Relaxed surfaces of W2Ni21B6 (Fm-3m)

Miller indices refer to the conventional cell with roughly a = 10.4 Å. A slab's termination, or an adsorbate's site, needn't be the most stable one. Unless it was free, the lattice is the bulk crystal's, which may come from another functional.

A (111) slab (12 B, 42 Ni and 4 W atoms), relaxed in RPBE:
58
Lattice="7.4778 0 0 -3.7389 6.476 0 0 0 25.5248" pbc="T T F"
Ni 1.984 1.146 7.438
Ni 5.493 1.146 7.438
Ni 3.739 4.185 7.438
Ni 0 2.759 7.671
Ni -1.349 5.096 7.671
Ni 1.349 5.096 7.671
B 3.739 0.176 7.966
B 2.022 3.15 7.966
B 5.456 3.15 7.966
W 0 0 8.26
Ni 3.739 2.159 8.777
Ni 2.472 0.046 9.717
Ni 5.006 0.046 9.717
Ni 1.276 2.118 9.717
Ni 6.202 2.118 9.717
Ni 0 4.317 9.687
Ni 2.543 4.312 9.717
Ni 4.935 4.312 9.717
Ni 0 0 10.652
W 3.739 2.159 11.214
B 0 2.018 11.343
B -1.991 5.467 11.343
B 1.991 5.467 11.343
Ni -1.274 3.582 11.794
Ni 1.274 3.582 11.794
Ni 0 5.789 11.794
Ni 1.752 1.012 12.05
Ni 5.725 1.012 12.05
Ni 3.739 4.453 12.05
Ni 0 2.023 13.475
Ni -1.987 5.464 13.475
Ni 1.987 5.464 13.475
Ni 3.739 0.687 13.731
Ni 2.465 2.894 13.731
Ni 5.013 2.894 13.731
B 1.748 1.009 14.182
B 5.73 1.009 14.182
B 3.739 4.458 14.182
W 0 4.317 14.311
Ni 0 0 14.873
Ni -1.196 2.164 15.808
Ni 1.196 2.164 15.808
Ni 3.739 2.159 15.838
Ni -2.463 4.358 15.808
Ni 2.463 4.358 15.808
Ni -1.267 6.43 15.808
Ni 1.267 6.43 15.808
Ni 0 4.317 16.748
W 0 0 17.265
B -1.717 3.326 17.559
B 1.717 3.326 17.559
B 0 6.3 17.559
Ni 2.389 1.38 17.853
Ni 5.088 1.38 17.853
Ni 3.739 3.717 17.853
Ni 0 2.291 18.087
Ni -1.755 5.33 18.087
Ni 1.755 5.33 18.087

A (111) slab with H added as an adsorbate (12 B, 1 H, 42 Ni and 4 W atoms), relaxed in RPBE with the first 29 atoms held:
59
Lattice="7.4778 0 0 -3.7389 6.476 0 0 0 25.5248" pbc="T T F"
Ni 1.984 1.146 6.188
Ni 5.493 1.146 6.188
Ni 3.739 4.185 6.188
Ni 0 2.759 6.421
Ni -1.349 5.096 6.421
Ni 1.349 5.096 6.421
B 3.739 0.176 6.716
B 2.022 3.15 6.716
B 5.456 3.15 6.716
W 0 0 7.01
Ni 3.739 2.159 7.527
Ni 0 4.317 8.437
Ni 2.472 0.046 8.467
Ni 5.006 0.046 8.467
Ni 1.276 2.118 8.467
Ni 6.202 2.118 8.467
Ni 2.543 4.312 8.467
Ni 4.935 4.312 8.467
Ni 0 0 9.402
W 3.739 2.159 9.964
B 0 2.018 10.093
B -1.991 5.467 10.093
B 1.991 5.467 10.093
Ni -1.274 3.582 10.544
Ni 1.274 3.582 10.544
Ni 0 5.789 10.544
Ni 1.752 1.012 10.8
Ni 5.725 1.012 10.8
Ni 3.739 4.453 10.8
Ni 0.001 2.023 12.224
Ni -1.987 5.464 12.222
Ni 1.99 5.466 12.222
Ni 3.741 0.697 12.474
Ni 2.464 2.897 12.483
Ni 5.01 2.895 12.487
B 1.748 1.012 12.936
B 5.735 1.009 12.929
B 3.738 4.462 12.932
W 0.001 4.318 13.057
Ni 0.002 0.001 13.629
Ni -1.261 6.422 14.541
Ni 1.27 6.43 14.546
Ni -1.198 2.164 14.554
Ni 1.192 2.16 14.567
Ni 3.725 2.152 14.606
Ni -2.464 4.357 14.558
Ni 2.466 4.361 14.558
Ni -0.013 4.32 15.492
W 7.457 0.012 16.036
B -1.714 3.331 16.31
B 1.73 3.317 16.291
B 0.01 6.309 16.273
Ni 5.105 1.374 16.602
Ni 3.743 3.711 16.61
Ni 2.392 1.37 16.65
Ni 1.745 5.323 16.824
Ni -0.008 2.317 16.856
Ni -1.747 5.328 16.855
H 1.269 0.312 17.499

A (111) slab with H added as an adsorbate (12 B, 1 H, 42 Ni and 4 W atoms), relaxed in RPBE with the first 29 atoms held:
59
Lattice="7.4778 0 0 -3.7389 6.476 0 0 0 25.5248" pbc="T T F"
Ni 1.984 1.146 6.188
Ni 5.493 1.146 6.188
Ni 3.739 4.185 6.188
Ni 0 2.759 6.421
Ni -1.349 5.096 6.421
Ni 1.349 5.096 6.421
B 3.739 0.176 6.716
B 2.022 3.15 6.716
B 5.456 3.15 6.716
W 0 0 7.01
Ni 3.739 2.159 7.527
Ni 0 4.317 8.437
Ni 2.472 0.046 8.467
Ni 5.006 0.046 8.467
Ni 1.276 2.118 8.467
Ni 6.202 2.118 8.467
Ni 2.543 4.312 8.467
Ni 4.935 4.312 8.467
Ni 0 0 9.402
W 3.739 2.159 9.964
B 0 2.018 10.093
B -1.991 5.467 10.093
B 1.991 5.467 10.093
Ni -1.274 3.582 10.544
Ni 1.274 3.582 10.544
Ni 0 5.789 10.544
Ni 1.752 1.012 10.8
Ni 5.725 1.012 10.8
Ni 3.739 4.453 10.8
Ni 0 2.027 12.223
Ni -1.986 5.464 12.221
Ni 1.983 5.462 12.223
Ni 3.737 0.692 12.477
Ni 2.466 2.893 12.487
Ni 5.008 2.894 12.477
B 1.744 1.009 12.931
B 5.728 1.01 12.935
B 3.737 4.461 12.931
W -0.001 4.318 13.067
Ni 7.476 0.001 13.617
Ni -1.191 2.167 14.553
Ni 1.197 2.164 14.559
Ni 3.751 2.152 14.599
Ni -2.463 4.36 14.551
Ni 2.463 4.357 14.559
Ni -1.269 6.429 14.551
Ni 1.266 6.424 14.553
Ni 0.014 4.309 15.509
W -3.717 6.463 16.02
B -1.728 3.326 16.283
B 1.703 3.334 16.328
B -0.006 6.31 16.283
Ni 2.382 1.383 16.605
Ni 5.069 1.391 16.64
Ni 3.732 3.721 16.605
Ni -1.743 5.324 16.827
Ni -0.006 2.287 16.865
Ni 1.755 5.338 16.865
H 6.374 0.637 17.471

A (111) slab with H added as an adsorbate (12 B, 1 H, 42 Ni and 4 W atoms), relaxed in RPBE with the first 29 atoms held:
59
Lattice="7.4778 0 0 -3.7389 6.476 0 0 0 25.5248" pbc="T T F"
Ni 1.984 1.146 6.188
Ni 5.493 1.146 6.188
Ni 3.739 4.185 6.188
Ni 0 2.759 6.421
Ni -1.349 5.096 6.421
Ni 1.349 5.096 6.421
B 3.739 0.176 6.716
B 2.022 3.15 6.716
B 5.456 3.15 6.716
W 0 0 7.01
Ni 3.739 2.159 7.527
Ni 0 4.317 8.437
Ni 2.472 0.046 8.467
Ni 5.006 0.046 8.467
Ni 1.276 2.118 8.467
Ni 6.202 2.118 8.467
Ni 2.543 4.312 8.467
Ni 4.935 4.312 8.467
Ni 0 0 9.402
W 3.739 2.159 9.964
B 0 2.018 10.093
B -1.991 5.467 10.093
B 1.991 5.467 10.093
Ni -1.274 3.582 10.544
Ni 1.274 3.582 10.544
Ni 0 5.789 10.544
Ni 1.752 1.012 10.8
Ni 5.725 1.012 10.8
Ni 3.739 4.453 10.8
Ni 0 2.048 12.219
Ni -1.965 5.452 12.219
Ni 1.965 5.452 12.219
Ni 3.739 0.689 12.483
Ni 2.466 2.894 12.483
Ni 5.012 2.894 12.483
B 1.749 1.01 12.933
B 5.729 1.01 12.933
B 3.739 4.456 12.933
W 0 4.317 13.101
Ni 0 0 13.529
Ni -1.192 2.161 14.565
Ni 1.192 2.161 14.565
Ni 3.739 2.159 14.576
Ni -2.463 4.363 14.565
Ni 2.463 4.363 14.565
Ni -1.272 6.428 14.565
Ni 1.272 6.428 14.565
Ni 0 4.317 15.554
W 0 0 15.954
B -1.708 3.331 16.32
B 1.708 3.331 16.32
B 0 6.29 16.32
Ni 2.419 1.397 16.597
Ni 5.058 1.397 16.597
Ni 3.739 3.682 16.597
Ni 0 2.267 16.877
Ni -1.776 5.343 16.877
Ni 1.776 5.343 16.877
H 0 0 17.759

A (111) slab with CH3 added as an adsorbate (12 B, 1 C, 3 H, 42 Ni and 4 W atoms), relaxed in RPBE with the first 29 atoms held:
62
Lattice="7.4778 0 0 -3.7389 6.476 0 0 0 25.5248" pbc="T T F"
Ni 1.984 1.146 6.188
Ni 5.493 1.146 6.188
Ni 3.739 4.185 6.188
Ni 0 2.759 6.421
Ni -1.349 5.096 6.421
Ni 1.349 5.096 6.421
B 3.739 0.176 6.716
B 2.022 3.15 6.716
B 5.456 3.15 6.716
W 0 0 7.01
Ni 3.739 2.159 7.527
Ni 0 4.317 8.437
Ni 2.472 0.046 8.467
Ni 5.006 0.046 8.467
Ni 1.276 2.118 8.467
Ni 6.202 2.118 8.467
Ni 2.543 4.312 8.467
Ni 4.935 4.312 8.467
Ni 0 0 9.402
W 3.739 2.159 9.964
B 0 2.018 10.093
B -1.991 5.467 10.093
B 1.991 5.467 10.093
Ni -1.274 3.582 10.544
Ni 1.274 3.582 10.544
Ni 0 5.789 10.544
Ni 1.752 1.012 10.8
Ni 5.725 1.012 10.8
Ni 3.739 4.453 10.8
Ni 0.001 2.01 12.227
Ni -2 5.472 12.227
Ni 1.999 5.47 12.227
Ni 3.737 0.694 12.477
Ni 2.458 2.898 12.485
Ni 5.007 2.892 12.477
B 1.741 1.008 12.937
B 5.738 1.004 12.932
B 3.736 4.464 12.937
W -0.003 4.319 13.038
Ni -3.737 6.475 13.685
Ni -1.194 2.164 14.541
Ni 1.268 6.428 14.541
Ni 1.197 2.162 14.564
Ni 3.74 2.158 14.583
Ni -2.459 4.357 14.552
Ni 2.465 4.358 14.564
Ni -1.264 6.427 14.552
Ni -0.033 4.337 15.464
W -3.734 6.473 16.133
B -1.722 3.316 16.267
B 1.735 3.315 16.287
B 0.006 6.31 16.267
Ni 2.421 1.392 16.603
Ni 5.109 1.368 16.595
Ni 3.744 3.683 16.603
Ni 0.002 2.337 16.814
Ni 1.717 5.306 16.814
Ni -1.727 5.314 16.9
H 7.423 0.032 18.411
C -2.822 5.947 18.465
H 1.597 0.117 19.037
H 4.436 5.034 19.037

A (111) slab with CH3 added as an adsorbate (12 B, 1 C, 3 H, 42 Ni and 4 W atoms), relaxed in RPBE with the first 29 atoms held:
62
Lattice="7.4778 0 0 -3.7389 6.476 0 0 0 25.5248" pbc="T T F"
Ni 1.984 1.146 6.188
Ni 5.493 1.146 6.188
Ni 3.739 4.185 6.188
Ni 0 2.759 6.421
Ni -1.349 5.096 6.421
Ni 1.349 5.096 6.421
B 3.739 0.176 6.716
B 2.022 3.15 6.716
B 5.456 3.15 6.716
W 0 0 7.01
Ni 3.739 2.159 7.527
Ni 0 4.317 8.437
Ni 2.472 0.046 8.467
Ni 5.006 0.046 8.467
Ni 1.276 2.118 8.467
Ni 6.202 2.118 8.467
Ni 2.543 4.312 8.467
Ni 4.935 4.312 8.467
Ni 0 0 9.402
W 3.739 2.159 9.964
B 0 2.018 10.093
B -1.991 5.467 10.093
B 1.991 5.467 10.093
Ni -1.274 3.582 10.544
Ni 1.274 3.582 10.544
Ni 0 5.789 10.544
Ni 1.752 1.012 10.8
Ni 5.725 1.012 10.8
Ni 3.739 4.453 10.8
Ni -0.001 2.019 12.221
Ni -1.993 5.463 12.224
Ni 1.991 5.468 12.221
Ni 3.747 0.693 12.49
Ni 2.477 2.888 12.474
Ni 5.019 2.898 12.491
B 1.744 1.003 12.922
B 5.736 1.009 12.933
B 3.74 4.455 12.938
W 0.003 4.32 13.049
Ni 7.475 -0.001 13.639
Ni 1.192 2.154 14.534
Ni 2.449 4.355 14.543
Ni -1.264 6.429 14.538
Ni -1.198 2.162 14.56
Ni 3.739 2.184 14.637
Ni -2.478 4.365 14.585
Ni 1.264 6.431 14.569
Ni 0.023 4.327 15.476
W 0.013 0.006 16.034
B 1.729 3.303 16.241
B -1.749 3.318 16.284
B 0.01 6.308 16.288
Ni 2.355 1.353 16.594
Ni 5.094 1.379 16.62
Ni 3.718 3.762 16.714
Ni -0.005 2.308 16.809
Ni -1.712 5.327 16.816
Ni 1.77 5.315 16.883
C 2.98 4.918 18.495
H 3.493 3.959 18.745
H 3.578 5.745 18.894
H 2.012 4.863 19.032

A (111) slab with CH3 added as an adsorbate (12 B, 1 C, 3 H, 42 Ni and 4 W atoms), relaxed in RPBE with the first 29 atoms held:
62
Lattice="7.4778 0 0 -3.7389 6.476 0 0 0 25.5248" pbc="T T F"
Ni 1.984 1.146 6.188
Ni 5.493 1.146 6.188
Ni 3.739 4.185 6.188
Ni 0 2.759 6.421
Ni -1.349 5.096 6.421
Ni 1.349 5.096 6.421
B 3.739 0.176 6.716
B 2.022 3.15 6.716
B 5.456 3.15 6.716
W 0 0 7.01
Ni 3.739 2.159 7.527
Ni 0 4.317 8.437
Ni 2.472 0.046 8.467
Ni 5.006 0.046 8.467
Ni 1.276 2.118 8.467
Ni 6.202 2.118 8.467
Ni 2.543 4.312 8.467
Ni 4.935 4.312 8.467
Ni 0 0 9.402
W 3.739 2.159 9.964
B 0 2.018 10.093
B -1.991 5.467 10.093
B 1.991 5.467 10.093
Ni -1.274 3.582 10.544
Ni 1.274 3.582 10.544
Ni 0 5.789 10.544
Ni 1.752 1.012 10.8
Ni 5.725 1.012 10.8
Ni 3.739 4.453 10.8
Ni -0.001 2.027 12.222
Ni -1.984 5.462 12.222
Ni 1.983 5.462 12.22
Ni 3.738 0.691 12.481
Ni 2.467 2.892 12.481
Ni 5.01 2.893 12.489
B 1.751 1.011 12.939
B 5.733 1.011 12.928
B 3.742 4.459 12.928
W -0.004 4.315 13.07
Ni 0 0 13.612
Ni 2.465 4.362 14.545
Ni 1.271 6.43 14.545
Ni 3.711 2.143 14.628
Ni -1.198 2.162 14.564
Ni 1.186 2.17 14.558
Ni -2.465 4.357 14.564
Ni -1.267 6.419 14.558
Ni -0.018 4.307 15.511
W 3.727 6.469 15.99
B -1.711 3.329 16.33
B 1.736 3.321 16.263
B 0.005 6.319 16.263
Ni 5.109 1.368 16.6
Ni 3.739 3.74 16.6
Ni 2.343 1.352 16.691
Ni 1.75 5.328 16.807
Ni 0.005 2.291 16.875
Ni -1.752 5.335 16.875
C 1.467 0.847 18.469
H 0.53 1.319 18.826
H -2.331 6.275 18.826
H 2.313 1.336 18.98
